Relaxed point defects in CaIn2Se4 (Cccm)

Each is one defect in a periodic cell, named by the atoms that it adds and removes. Nearby atoms may have rearranged, and its site needn't be the most stable one. Unless it was free, the lattice is the bulk crystal's, which may come from another functional.

One Se vacancy (Ca8In16Se31, charge +2), relaxed in r2SCAN:
55
Lattice="6.7855 10.7259 0 6.7855 -10.7259 0 6.7855 0 -10.7747" pbc="T T T"
In 16.951 -2.481 -10.752
In 13.582 7.841 -10.753
Se 15.48 -4.723 -10.702
In 13.537 -3.02 -10.722
In 10.21 -2.343 -10.724
Se 15.046 -0.782 -10.718
Se 8.265 -0.642 -10.702
Se 18.906 0.747 -10.748
In 16.875 2.344 -10.699
In 13.657 3.02 -10.697
Se 11.623 4.614 -10.749
Se 15.489 6.143 -10.719
Se 11.874 8.041 -8.773
Se 11.873 -2.681 -8.743
Se 15.266 2.683 -8.705
Ca 10.132 -5.302 -8.024
Ca 6.592 -0.19 -7.982
Ca 13.611 -0.056 -8.024
Ca 10.365 5.549 -7.982
Se 11.922 -8.057 -7.387
Se 11.826 2.691 -7.387
Se 8.427 -2.688 -7.325
Se 15.32 -2.675 -7.325
In 10.195 -8.324 -5.444
Se 8.718 -6.097 -5.404
Se 11.622 -4.624 -5.388
In 13.594 -2.986 -5.399
In 10.153 -2.378 -5.399
Se 12.125 -0.74 -5.387
Se 8.238 0.744 -5.435
Se 15.029 0.733 -5.405
In 10.192 2.399 -5.395
In 6.772 2.958 -5.397
In 13.551 2.961 -5.442
Se 8.725 4.614 -5.437
In 6.811 -2.985 -5.293
Se 5.335 -0.742 -5.284
Se 11.626 6.103 -5.284
In 10.149 8.346 -5.293
Se 8.528 -2.656 -3.359
Se 5.033 2.713 -3.398
Se 11.927 2.65 -3.396
Se 8.433 8.016 -3.359
Ca 10.191 -5.209 -2.751
Ca 13.554 -0.153 -2.749
Ca 6.896 -0.058 -2.645
Ca 10.07 5.418 -2.646
Se 8.479 -8.048 -2.155
Se 8.48 2.682 -1.951
Se 5.089 -2.681 -1.929
Se 11.873 -2.683 -1.937
In 3.759 2.38 -0.759
In 6.422 -7.746 -0.748
Se 4.738 -6.059 -0.008
Se 5.44 0.695 -0.011

One Se vacancy (Ca8In16Se31, charge -2), relaxed in r2SCAN:
55
Lattice="6.7855 10.7259 0 6.7855 -10.7259 0 6.7855 0 -10.7747" pbc="T T T"
In 10.181 -2.349 -10.772
Se 15.622 -4.53 -10.746
Se 8.125 -0.833 -10.745
In 13.772 -7.962 -10.235
In 9.98 2.603 -10.233
Se 11.875 -2.682 -8.801
Se 15.265 2.681 -8.829
Se 11.874 8.045 -8.791
Ca 10.236 -5.415 -8.168
Ca 6.566 -0.125 -8.207
Ca 13.507 0.051 -8.168
Ca 10.392 5.492 -8.207
Se 11.818 -8.103 -7.401
Se 8.481 -2.725 -7.378
Se 15.268 -2.643 -7.377
Se 11.928 2.737 -7.402
Se 8.244 0.748 -5.585
Se 8.716 4.613 -5.583
In 10.205 2.407 -5.469
In 6.754 2.954 -5.467
In 10.185 -8.343 -5.355
Se 8.745 -6.097 -5.381
Se 11.649 -4.638 -5.413
In 6.818 -2.965 -5.39
In 13.587 -2.94 -5.39
In 10.16 -2.429 -5.389
Se 5.328 -0.744 -5.4
Se 12.099 -0.731 -5.413
Se 15.002 0.73 -5.381
In 13.561 2.977 -5.355
Se 11.635 6.104 -5.401
In 10.146 8.325 -5.39
Se 8.469 -2.658 -3.408
Se 5.143 2.673 -3.434
Se 11.818 2.685 -3.435
Se 8.493 8.017 -3.409
Ca 6.724 0.031 -2.653
Ca 10.237 5.332 -2.652
Ca 10.086 -5.535 -2.574
Ca 13.657 0.166 -2.575
Se 11.874 -2.68 -2.091
Se 5.088 -2.682 -1.98
Se 8.48 2.68 -2.022
Se 8.48 -8.045 -1.884
In 10.312 -2.061 -0.086
Se 11.845 0.489 -0.062
Se 5.116 4.875 -0.061
In 6.651 7.429 -0.085
Se 4.909 -6.164 -0.025
In 6.781 -3.016 0.001
Se 8.115 -0.715 -0.026
Se 5.265 0.801 -0.024
In 10.189 2.43 -0.034
In 6.772 2.934 -0.034
Se 8.845 6.077 -0.026

One Se vacancy (Ca8In16Se31, charge +1, atomic moments summing to 0.6 μB), relaxed in r2SCAN:
55
Lattice="6.7855 10.7259 0 6.7855 -10.7259 0 6.7855 0 -10.7747" pbc="T T T"
In 16.959 -2.507 -10.758
In 13.573 7.868 -10.759
Se 11.449 -6.026 -10.734
Se 15.475 -4.742 -10.706
In 13.542 -3.024 -10.715
In 10.205 -2.339 -10.714
Se 15.07 -0.802 -10.718
Se 8.27 -0.623 -10.705
Se 12.298 0.662 -10.735
Se 18.92 0.768 -10.743
In 16.881 2.342 -10.675
In 13.65 3.02 -10.676
Se 11.611 4.592 -10.743
Se 15.463 6.164 -10.718
Se 11.873 8.043 -8.764
Se 11.874 -2.681 -8.737
Se 15.265 2.682 -8.69
Ca 10.117 -5.313 -8.019
Ca 6.562 -0.167 -7.992
Ca 13.628 -0.05 -8.018
Ca 10.398 5.528 -7.992
Se 11.881 -8.067 -7.397
Se 11.865 2.7 -7.396
Se 8.43 -2.689 -7.33
Se 15.317 -2.676 -7.329
Se 8.217 0.707 -5.499
Se 8.745 4.653 -5.499
In 10.202 -8.317 -5.411
Se 8.708 -6.095 -5.395
Se 11.598 -4.618 -5.378
In 13.599 -3.016 -5.4
In 10.148 -2.349 -5.4
Se 12.149 -0.746 -5.376
Se 15.039 0.731 -5.395
In 10.177 2.385 -5.419
In 6.785 2.975 -5.42
In 13.544 2.953 -5.411
In 6.814 -2.987 -5.292
Se 5.335 -0.741 -5.28
Se 11.627 6.101 -5.279
In 10.148 8.347 -5.291
Se 8.534 -2.651 -3.355
Se 11.895 2.647 -3.389
Se 5.067 2.715 -3.39
Se 8.428 8.011 -3.354
Ca 10.178 -5.254 -2.729
Ca 13.569 -0.11 -2.727
Ca 6.912 -0.049 -2.646
Ca 10.051 5.409 -2.646
Se 8.48 -8.046 -2.145
Se 5.088 -2.682 -1.923
Se 11.873 -2.682 -1.949
Se 8.481 2.681 -1.94
In 6.367 -7.665 -0.832
In 3.811 2.3 -0.837

One Se vacancy (Ca8In16Se31, charge -1, atomic moments summing to 0.6 μB), relaxed in r2SCAN:
55
Lattice="6.7855 10.7259 0 6.7855 -10.7259 0 6.7855 0 -10.7747" pbc="T T T"
In 13.547 -3.001 -10.762
In 10.2 -2.363 -10.76
Se 15.558 -4.591 -10.732
Se 8.19 -0.772 -10.73
In 13.795 -7.856 -10.407
In 9.952 2.491 -10.41
Se 11.874 -2.683 -8.779
Se 15.266 2.681 -8.839
Se 11.874 8.044 -8.79
Ca 10.232 -5.41 -8.147
Ca 6.598 -0.15 -8.134
Ca 13.515 0.044 -8.147
Ca 10.363 5.512 -8.135
Se 11.864 -8.085 -7.42
Se 8.464 -2.706 -7.365
Se 15.283 -2.658 -7.365
Se 11.883 2.72 -7.42
Se 8.24 0.746 -5.552
Se 8.721 4.616 -5.553
In 10.202 2.401 -5.451
In 6.758 2.961 -5.45
In 10.195 -8.341 -5.396
Se 8.74 -6.101 -5.424
Se 11.635 -4.633 -5.396
In 6.821 -2.974 -5.36
In 13.589 -2.959 -5.392
In 10.159 -2.408 -5.392
Se 5.33 -0.747 -5.373
Se 12.113 -0.733 -5.396
Se 15.006 0.735 -5.424
In 13.552 2.975 -5.397
Se 11.631 6.11 -5.373
In 10.14 8.337 -5.36
Se 8.491 -2.669 -3.391
Se 5.123 2.672 -3.446
Se 11.838 2.688 -3.447
Se 8.471 8.029 -3.391
Ca 6.744 0.031 -2.666
Ca 10.218 5.331 -2.666
Ca 10.101 -5.486 -2.632
Ca 13.643 0.119 -2.632
Se 8.479 -8.046 -1.975
Se 5.087 -2.682 -1.973
Se 11.874 -2.682 -2.028
Se 8.48 2.682 -2.014
Se 4.914 -6.142 -0.021
In 10.236 -2.261 -0.048
Se 8.175 -0.735 -0.009
Se 12.026 0.636 -0.033
Se 5.262 0.778 -0.022
In 10.196 2.424 -0.032
In 6.765 2.938 -0.032
Se 4.934 4.724 -0.033
Se 8.786 6.097 -0.008
In 6.726 7.625 -0.047

One Ca vacancy (Ca7In16Se32, charge -2), relaxed in r2SCAN:
55
Lattice="6.7855 10.7259 0 6.7855 -10.7259 0 6.7855 0 -10.7747" pbc="T T T"
Se 11.651 -6.12 -10.769
In 16.993 -2.423 -10.763
In 10.146 2.421 -10.761
Se 15.484 6.125 -10.766
In 13.576 -7.87 -10.659
In 13.559 7.875 -10.653
Se 11.873 -2.664 -8.812
Se 15.264 2.665 -8.813
Se 8.555 2.798 -8.761
Se 11.794 7.932 -8.755
Ca 10.174 -5.363 -8.055
Ca 13.571 0.002 -8.081
Ca 10.178 5.362 -8.11
Se 11.791 -7.933 -7.407
Se 8.555 -2.798 -7.404
Se 15.265 -2.663 -7.354
Se 11.873 2.666 -7.353
In 6.794 -2.86 -5.501
In 6.773 2.859 -5.511
In 10.206 -8.306 -5.4
In 13.597 -2.978 -5.379
In 10.146 -2.418 -5.403
Se 12.117 -0.752 -5.38
Se 15.022 0.751 -5.378
In 13.542 2.977 -5.378
Se 8.707 4.599 -5.398
Se 11.645 6.126 -5.394
Se 8.708 -6.096 -5.345
Se 11.644 -4.628 -5.346
Se 5.292 -0.702 -5.334
Se 8.275 0.701 -5.336
In 10.189 2.378 -5.35
In 10.163 8.348 -5.35
Se 8.456 -2.685 -3.439
Se 5.116 2.687 -3.441
Se 11.886 2.711 -3.393
Se 8.467 8.014 -3.392
Ca 10.18 -5.364 -2.694
Ca 6.785 0.001 -2.734
Ca 13.564 0 -2.654
Ca 10.175 5.365 -2.695
Se 5.101 -2.712 -1.994
Se 8.466 2.712 -1.995
Se 8.452 -8.039 -1.946
Se 11.903 -2.685 -1.949
Se 1.497 -0.697 -0.056
Se 12.069 0.698 -0.056
Se 8.703 -4.631 -0.042
In 6.758 -2.973 -0.01
In 3.402 -2.383 -0.039
Se 8.243 -0.75 -0.009
Se 5.326 0.748 -0.01
In 10.166 2.387 -0.039
In 6.808 2.973 -0.011
Se 4.863 4.631 -0.041

One Ca vacancy (Ca7In16Se32, charge -1, atomic moments summing to 0.6 μB), relaxed in r2SCAN:
55
Lattice="6.7855 10.7259 0 6.7855 -10.7259 0 6.7855 0 -10.7747" pbc="T T T"
Se 11.649 -6.125 -10.771
In 16.986 -2.425 -10.765
In 10.153 2.426 -10.763
Se 15.489 6.129 -10.769
In 13.577 -7.862 -10.675
In 13.56 7.865 -10.672
Se 11.878 -2.666 -8.81
Se 15.259 2.667 -8.81
Se 8.544 2.771 -8.762
Se 11.806 7.957 -8.76
Ca 10.175 -5.363 -8.07
Ca 13.57 0 -8.081
Ca 10.176 5.363 -8.094
Se 11.804 -7.953 -7.403
Se 8.547 -2.775 -7.4
Se 15.258 -2.667 -7.353
Se 11.879 2.668 -7.353
In 6.792 -2.863 -5.488
In 6.775 2.862 -5.492
In 10.2 -8.302 -5.398
Se 8.706 -6.09 -5.352
Se 11.647 -4.636 -5.352
In 13.594 -2.972 -5.374
In 10.154 -2.424 -5.398
Se 5.29 -0.694 -5.358
Se 12.114 -0.749 -5.383
Se 8.277 0.694 -5.359
Se 15.025 0.749 -5.383
In 10.196 2.38 -5.358
In 13.545 2.971 -5.375
Se 8.709 4.596 -5.395
Se 11.643 6.13 -5.393
In 10.156 8.346 -5.359
Se 8.457 -2.674 -3.436
Se 5.112 2.674 -3.437
Se 11.883 2.697 -3.387
Se 8.471 8.03 -3.387
Ca 10.178 -5.364 -2.692
Ca 6.784 0.001 -2.71
Ca 13.566 0 -2.687
Ca 10.175 5.365 -2.695
Se 8.456 -8.054 -1.951
Se 5.098 -2.696 -2
Se 11.898 -2.671 -1.951
Se 8.468 2.698 -2.001
Se 8.702 -4.638 -0.03
In 6.76 -2.97 -0.012
In 3.411 -2.386 -0.03
Se 1.497 -0.694 -0.037
Se 8.244 -0.748 -0.008
Se 5.324 0.749 -0.008
Se 12.069 0.697 -0.038
In 10.155 2.39 -0.031
In 6.807 2.97 -0.013
Se 4.865 4.639 -0.029

One In vacancy (Ca8In15Se32, charge -3), relaxed in r2SCAN:
55
Lattice="6.7855 10.7259 0 6.7855 -10.7259 0 6.7855 0 -10.7747" pbc="T T T"
Se 11.861 -2.709 -8.801
Se 15.285 2.634 -8.824
Se 11.868 7.993 -8.757
Se 8.575 2.671 -8.637
Ca 10.262 -5.426 -8.229
Ca 6.814 0.232 -8.243
Ca 10.113 5.241 -8.157
Ca 13.537 0.042 -8.124
Se 8.511 -2.673 -7.391
Se 15.242 -2.674 -7.359
Se 11.994 2.706 -7.368
Se 11.83 -8.054 -7.348
In 10.207 2.378 -5.515
Se 8.769 -6.093 -5.417
Se 11.66 -4.621 -5.392
In 6.808 -2.922 -5.441
In 10.161 -2.423 -5.392
Se 5.312 -0.725 -5.4
Se 12.099 -0.724 -5.384
Se 8.236 0.723 -5.389
Se 15.023 0.723 -5.394
In 6.804 2.978 -5.449
Se 8.77 4.632 -5.369
Se 11.66 6.105 -5.393
In 10.161 8.302 -5.395
In 10.207 -8.347 -5.273
In 13.594 -2.922 -5.344
In 13.591 2.978 -5.337
Se 8.458 -2.673 -3.428
Se 5.207 2.707 -3.417
Se 11.829 2.672 -3.438
Se 8.512 8.05 -3.394
Ca 6.752 0.042 -2.657
Ca 10.112 -5.485 -2.626
Ca 10.261 5.299 -2.554
Ca 13.596 0.236 -2.536
Se 8.572 -8.053 -2.143
Se 5.076 -2.709 -1.979
Se 11.866 -2.732 -2.023
Se 8.498 2.634 -1.956
Se 4.884 -6.118 -0.003
Se 8.87 -4.495 -0.003
In 6.763 -3.087 -0.002
In 3.389 -2.421 -0.003
In 10.318 -2.032 -0.002
Se 1.426 -0.762 -0.003
Se 8.069 -0.759 -0.002
Se 11.84 0.434 -0.001
Se 5.185 0.763 -0.003
In 3.114 2.432 -0.004
In 10.313 2.455 -0.002
In 6.782 2.891 -0.002
Se 4.854 4.588 -0.003
Se 8.685 6.09 -0.002
In 6.697 7.697 -0.003

One interstitial Se atom (Ca8In16Se33, charge -2), relaxed in r2SCAN:
57
Lattice="6.7855 10.7259 0 6.7855 -10.7259 0 6.7855 0 -10.7747" pbc="T T T"
Se 18.87 0.727 -10.768
In 10.154 2.42 -10.771
In 13.552 7.728 -10.771
In 13.627 3.036 -10.744
Se 15.613 6.207 -10.69
In 10.277 -2.161 -10.256
Se 12.279 -3.143 -8.767
Se 15.291 2.691 -8.788
Se 8.45 2.802 -8.826
Se 11.811 8.031 -8.834
Ca 10.167 -5.476 -8.087
Se 10.173 -0.47 -8.069
Ca 7.236 -0.145 -8.124
Ca 10.181 5.442 -8.083
Ca 13.111 -0.118 -8.04
Se 11.857 -8.028 -7.386
Se 8.081 -3.161 -7.41
Se 15.344 -2.705 -7.338
Se 11.926 2.796 -7.349
In 10.09 -2.164 -5.915
Se 11.529 -4.513 -5.485
In 10.221 -8.337 -5.374
In 13.602 -3.005 -5.402
Se 5.342 -0.744 -5.359
Se 15.061 0.729 -5.395
In 10.207 2.384 -5.426
In 6.732 3.049 -5.428
Se 8.742 4.634 -5.397
Se 8.737 -6.121 -5.336
Se 8.171 0.808 -5.335
In 13.576 2.94 -5.333
In 10.161 8.332 -5.319
In 6.771 -3.007 -5.21
Se 12.244 -0.755 -5.214
Se 11.595 6.078 -5.21
Se 8.67 -2.49 -3.566
Se 11.85 2.643 -3.404
Se 5.106 2.78 -3.405
Se 8.457 7.992 -3.378
Ca 10.243 -5.241 -2.797
Ca 6.783 0.003 -2.695
Ca 13.572 -0.005 -2.693
Ca 10.117 5.459 -2.612
Se 8.491 -8.063 -1.995
Se 11.905 -2.712 -2.013
Se 8.466 2.767 -1.992
Se 4.915 -2.493 -1.838
Se 8.77 -4.637 -0.19
In 6.808 -3 -0.189
Se 1.35 -0.747 -0.174
Se 4.84 -6.117 -0.064
In 10.2 -2.378 -0.068
Se 5.377 0.81 -0.067
In 6.782 -7.786 -0.046
Se 8.234 -0.732 -0.037
In 10.144 2.39 -0.027
Se 4.854 4.649 -0.003

One interstitial Se atom (Ca8In16Se33, charge -1, atomic moments summing to 0.6 μB), loosely relaxed in r2SCAN:
57
Lattice="6.7855 10.7259 0 6.7855 -10.7259 0 6.7855 0 -10.7747" pbc="T T T"
Se 15.019 -0.735 -10.77
Se 18.878 0.725 -10.759
Se 15.577 6.156 -10.741
In 10.219 -2.229 -10.551
Se 12.043 -2.944 -8.781
Se 8.494 2.719 -8.819
Se 15.273 2.701 -8.793
Se 11.857 8.008 -8.814
Ca 10.169 -5.477 -8.082
Se 10.204 -0.335 -8.078
Ca 7.208 -0.114 -8.105
Ca 13.169 -0.075 -8.056
Ca 10.18 5.428 -8.083
Se 11.87 -8.031 -7.382
Se 8.268 -2.995 -7.397
Se 15.277 -2.719 -7.357
Se 11.878 2.737 -7.344
In 10.123 -2.198 -5.681
In 10.213 -8.333 -5.387
Se 8.722 -6.113 -5.366
Se 11.552 -4.551 -5.444
In 13.618 -3.04 -5.356
Se 5.351 -0.743 -5.405
Se 15.053 0.726 -5.404
In 10.199 2.416 -5.358
In 13.571 2.934 -5.366
In 6.729 3.037 -5.407
Se 8.728 4.642 -5.393
In 10.157 8.343 -5.386
In 6.778 -2.994 -5.267
Se 8.193 0.804 -5.312
Se 11.606 6.086 -5.305
Se 12.249 -0.771 -5.229
Se 8.588 -2.554 -3.486
Se 11.886 2.679 -3.389
Se 5.087 2.751 -3.403
Se 8.509 8.013 -3.387
Ca 10.201 -5.278 -2.758
Ca 6.793 0.028 -2.706
Ca 13.573 0.009 -2.696
Ca 10.161 5.443 -2.642
Se 8.482 -8.047 -1.993
Se 11.851 -2.714 -2.008
Se 8.504 2.753 -1.991
Se 5.001 -2.564 -1.928
Se 1.332 -0.773 -0.156
Se 8.733 -4.639 -0.086
In 6.794 -2.974 -0.121
Se 5.391 0.798 -0.098
In 6.795 -7.796 -0.018
Se 4.869 -6.102 -0.018
In 10.197 -2.39 -0.014
In 3.387 2.408 -0.029
In 10.159 2.404 -0.002
In 6.846 3.034 -0.001
Se 4.85 4.644 0
In 6.733 7.68 -0.034

One interstitial Ca atom (Ca9In16Se32, charge +2), relaxed in r2SCAN:
57
Lattice="6.7855 10.7259 0 6.7855 -10.7259 0 6.7855 0 -10.7747" pbc="T T T"
Se 11.657 -6.101 -10.755
Se 15.49 -4.628 -10.752
In 13.552 -2.938 -10.773
Se 8.318 -0.731 -10.661
Se 12.044 0.726 -10.664
In 13.587 2.951 -10.746
In 13.559 7.771 -10.745
Se 11.812 -2.62 -8.814
Se 8.547 2.617 -8.815
Se 15.295 2.686 -8.792
Se 11.851 8.039 -8.791
Ca 10.179 -5.367 -8.085
Ca 6.334 0.004 -8.087
Ca 10.18 -0.004 -8.089
Ca 14.026 -0.002 -8.085
Ca 10.183 5.369 -8.086
Se 11.847 -8.037 -7.381
Se 15.299 -2.691 -7.38
Se 8.55 -2.622 -7.358
Se 11.814 2.614 -7.361
Se 12.055 -0.736 -5.509
Se 8.307 0.729 -5.512
In 10.206 -8.31 -5.353
Se 8.707 -6.103 -5.415
Se 11.662 -4.663 -5.385
In 13.591 -2.963 -5.428
In 6.811 -2.941 -5.398
Se 5.314 -0.735 -5.353
Se 15.048 0.729 -5.352
In 13.551 2.935 -5.397
In 6.771 2.956 -5.428
Se 8.701 4.655 -5.387
Se 11.655 6.097 -5.415
In 10.155 8.305 -5.352
In 10.173 -2.495 -5.28
In 10.19 2.487 -5.284
Se 8.453 -2.703 -3.374
Se 5.134 2.652 -3.406
Se 11.908 2.697 -3.374
Se 8.441 8.067 -3.405
Ca 10.163 -5.364 -2.697
Ca 6.786 -0.007 -2.699
Ca 13.571 0.002 -2.701
Ca 10.196 5.358 -2.698
Se 8.451 -8.024 -2.022
Se 5.125 -2.706 -2.022
Se 11.92 -2.655 -1.989
Se 8.441 2.652 -1.99
In 3.403 -2.501 -0.117
In 3.387 2.496 -0.116
In 6.808 -7.79 -0.001
In 10.207 -2.42 -0.041
Se 8.266 -0.732 -0.043
Se 12.094 0.729 -0.045
In 10.153 2.418 -0.041
Se 4.882 4.66 -0.011
Se 8.692 6.061 -0.009

One interstitial In atom (Ca8In17Se32, charge +3), relaxed in r2SCAN:
57
Lattice="6.7855 10.7259 0 6.7855 -10.7259 0 6.7855 0 -10.7747" pbc="T T T"
In 13.568 -7.851 -10.758
In 13.58 -2.865 -10.758
In 16.999 -2.361 -10.771
Se 15.045 -0.679 -10.759
Se 18.894 0.684 -10.759
In 16.935 2.36 -10.77
Se 11.651 -6.134 -10.713
Se 15.493 -4.588 -10.714
In 13.61 3.021 -10.681
Se 11.697 4.737 -10.707
Se 15.456 5.992 -10.698
In 13.535 7.699 -10.671
Se 8.645 2.461 -8.854
Se 11.723 -2.438 -8.843
In 10.186 0.008 -8.798
Se 15.284 2.619 -8.744
Se 11.856 8.102 -8.74
Ca 10.158 -5.494 -8.06
Ca 10.188 5.473 -8.065
Ca 13.969 -0.076 -7.947
Ca 6.387 0.06 -7.947
Se 8.611 -2.253 -7.402
Se 11.746 2.234 -7.405
Se 11.885 -7.96 -7.332
Se 15.258 -2.78 -7.328
Se 8.582 -6.104 -5.483
Se 11.779 6.092 -5.48
Se 11.539 -4.617 -5.414
In 6.824 -2.804 -5.421
Se 8.101 0.794 -5.354
In 13.541 2.789 -5.422
Se 8.824 4.604 -5.415
In 10.203 -8.229 -5.337
In 13.607 -3.087 -5.319
In 10.212 -2.331 -5.298
Se 12.259 -0.803 -5.346
Se 5.204 -0.712 -5.293
Se 15.157 0.695 -5.296
In 10.149 2.319 -5.296
In 6.753 3.079 -5.327
In 10.157 8.214 -5.335
Se 8.479 -2.617 -3.406
Se 11.885 2.609 -3.41
Se 5.065 2.822 -3.349
Se 8.513 7.891 -3.344
Ca 10.116 -5.259 -2.747
Ca 6.798 0.046 -2.719
Ca 13.557 -0.042 -2.715
Ca 10.245 5.259 -2.743
Se 8.355 -7.91 -2.058
Se 5.216 -2.809 -2.052
Se 11.936 -2.653 -1.93
Se 8.432 2.656 -1.935
In 3.405 -2.661 -0.273
In 3.387 2.666 -0.287
Se 5.171 0.802 -0.065
Se 1.622 -0.796 -0.046

Se in place of one Ca atom (Ca7In16Se33, charge +2), loosely relaxed in r2SCAN:
56
Lattice="6.7855 10.7259 0 6.7855 -10.7259 0 6.7855 0 -10.7747" pbc="T T T"
In 16.939 -2.529 -10.76
Se 14.95 -0.907 -10.754
Se 11.576 4.51 -10.773
Se 15.437 -4.831 -10.723
In 13.483 -3.144 -10.709
Se 12.015 0.631 -10.66
In 16.87 2.385 -10.725
In 13.523 7.894 -10.708
Se 18.955 0.845 -10.448
Se 8.163 3.135 -9.011
Se 11.798 -2.781 -8.784
Se 15.209 2.668 -8.785
Se 11.811 8.067 -8.783
Ca 9.873 -5.219 -8.157
Ca 13.576 -0.172 -8.088
Se 6.791 1.251 -8.062
Ca 10.481 5.523 -8.028
Se 15.341 -2.763 -7.386
Se 8.554 -2.668 -7.394
Se 11.933 2.69 -7.396
Se 12.192 -7.595 -7.145
Se 8.179 0.864 -5.715
In 13.661 -3.13 -5.452
In 6.839 -2.837 -5.472
Se 15.105 0.642 -5.499
In 10.267 2.418 -5.461
In 10.279 -8.442 -5.373
Se 8.796 -6.218 -5.402
Se 11.711 -4.823 -5.426
In 10.205 -2.536 -5.408
Se 12.187 -0.9 -5.418
In 13.606 2.865 -5.395
Se 11.73 6.147 -5.355
In 10.19 8.359 -5.371
Se 5.312 -0.658 -5.319
Se 8.865 4.67 -5.282
In 6.936 3.097 -4.834
Se 8.512 -2.705 -3.439
Se 11.919 2.481 -3.419
Se 8.481 7.974 -3.42
Se 5.01 2.557 -3.265
Ca 13.73 -0.194 -2.847
Ca 10.177 -5.402 -2.693
Ca 10.19 5.494 -2.705
Ca 6.618 -0.201 -2.54
Se 8.548 -8.158 -2.118
Se 5.099 -2.77 -1.972
Se 11.84 -2.7 -1.957
Se 8.421 2.444 -1.989
In 6.627 -7.651 -0.532
Se 4.693 -6.076 -0.114
Se 1.487 -0.662 -0.081
Se 8.615 6.134 -0.054
In 3.381 -2.386 -0.028
In 3.289 2.296 -0.013
In 6.744 2.843 -0.006

Se in place of one Ca atom (Ca7In16Se33, charge +4), loosely relaxed in r2SCAN:
56
Lattice="6.7855 10.7259 0 6.7855 -10.7259 0 6.7855 0 -10.7747" pbc="T T T"
In 16.967 -2.49 -10.752
In 16.931 2.178 -10.764
In 10.155 2.345 -10.753
Se 11.512 -6.232 -10.652
Se 14.98 -0.88 -10.736
Se 12.011 0.592 -10.679
Se 18.971 0.609 -10.668
Se 15.514 -4.792 -10.61
In 13.564 -3.137 -10.632
Se 12.013 8.077 -8.929
Se 11.743 -2.731 -8.82
Se 15.25 2.578 -8.814
Se 8.359 2.771 -8.676
Ca 9.88 -5.225 -8.166
Ca 13.647 0.006 -8.107
Ca 10.566 5.584 -8.146
Se 8.543 -2.562 -7.457
Se 15.344 -2.56 -7.362
Se 7.002 1.008 -7.353
Se 11.859 2.784 -7.395
Se 12.159 -7.962 -7.118
Se 11.748 -4.697 -5.486
In 6.859 -2.859 -5.533
In 13.571 -2.897 -5.532
Se 12.068 -0.745 -5.479
In 13.613 2.975 -5.469
Se 8.874 -6.201 -5.443
In 10.141 -2.446 -5.424
In 10.207 2.739 -5.445
Se 11.692 6.21 -5.439
In 10.255 8.433 -5.444
Se 5.388 -0.603 -5.279
Se 14.961 0.671 -5.326
In 10.212 -8.526 -5.235
Se 8.115 1.146 -5.204
Se 8.754 4.95 -5.224
In 6.593 3.698 -4.822
Se 8.469 -2.722 -3.481
Se 11.895 2.815 -3.465
Se 8.58 7.786 -3.376
Se 4.949 2.667 -3.192
Ca 12.935 0.161 -2.774
Ca 9.997 -5.412 -2.617
Ca 10.429 5.272 -2.606
Ca 6.682 -0.213 -2.49
Se 11.676 -2.786 -2.107
Se 5.295 -2.959 -2.027
Se 8.487 2.403 -2.036
Se 8.422 -8.126 -1.883
Se 8.476 9.46 -1.637
In 6.65 7.585 -0.256
In 3.509 -2.647 -0.178
Se 8.652 6.004 -0.1
In 6.693 -7.839 -0.009
In 6.8 2.777 -0.041
Se 4.889 4.518 -0.001

Se in place of one Ca atom (Ca7In16Se33, charge -2), loosely relaxed in r2SCAN:
56
Lattice="6.7855 10.7259 0 6.7855 -10.7259 0 6.7855 0 -10.7747" pbc="T T T"
Se 12.073 0.744 -10.765
In 13.539 2.933 -10.763
Se 11.648 -6.243 -10.721
Se 11.622 4.61 -10.738
Se 15.496 5.965 -10.742
In 13.417 7.488 -10.705
In 13.548 -8.095 -10.503
In 10.014 2.368 -10.517
Se 8.388 0.565 -9.307
Se 11.888 -2.73 -8.792
Se 15.225 2.617 -8.79
Se 11.829 8.029 -8.761
Se 8.377 3.42 -8.559
Ca 13.539 0.027 -8.093
Ca 10.175 -5.465 -8.016
Ca 10.236 5.561 -8.029
Se 11.748 -7.994 -7.364
Se 8.544 -2.852 -7.426
Se 15.263 -2.619 -7.308
Se 11.846 2.7 -7.344
In 6.786 -2.824 -5.517
In 6.766 2.915 -5.509
In 10.119 -2.458 -5.415
Se 12.072 -0.768 -5.406
Se 14.975 0.75 -5.352
In 10.152 2.428 -5.364
In 13.525 2.994 -5.383
Se 11.649 6.155 -5.372
In 10.188 -8.345 -5.335
Se 8.709 -6.111 -5.309
Se 11.639 -4.644 -5.332
In 13.583 -2.98 -5.347
Se 5.27 -0.68 -5.31
Se 8.253 0.739 -5.341
Se 8.699 4.658 -5.253
In 10.149 8.364 -5.28
Se 8.43 -2.661 -3.449
Se 5.11 2.699 -3.409
Se 11.868 2.719 -3.397
Se 8.443 8.011 -3.345
Ca 13.406 0.094 -2.763
Ca 6.772 0.059 -2.724
Ca 10.2 5.283 -2.658
Ca 10.142 -5.411 -2.636
Se 5.106 -2.807 -1.983
Se 11.864 -2.772 -1.994
Se 8.398 2.698 -1.991
Se 8.414 -8.053 -1.819
Se 1.427 -1.023 -0.34
Se 11.88 0.575 -0.191
Se 8.783 -4.554 -0.033
In 6.79 -2.986 -0.006
In 3.449 -2.599 -0.004
In 10.226 -2.302 -0.007
Se 8.191 -0.726 -0.01
In 10.089 2.358 -0.047
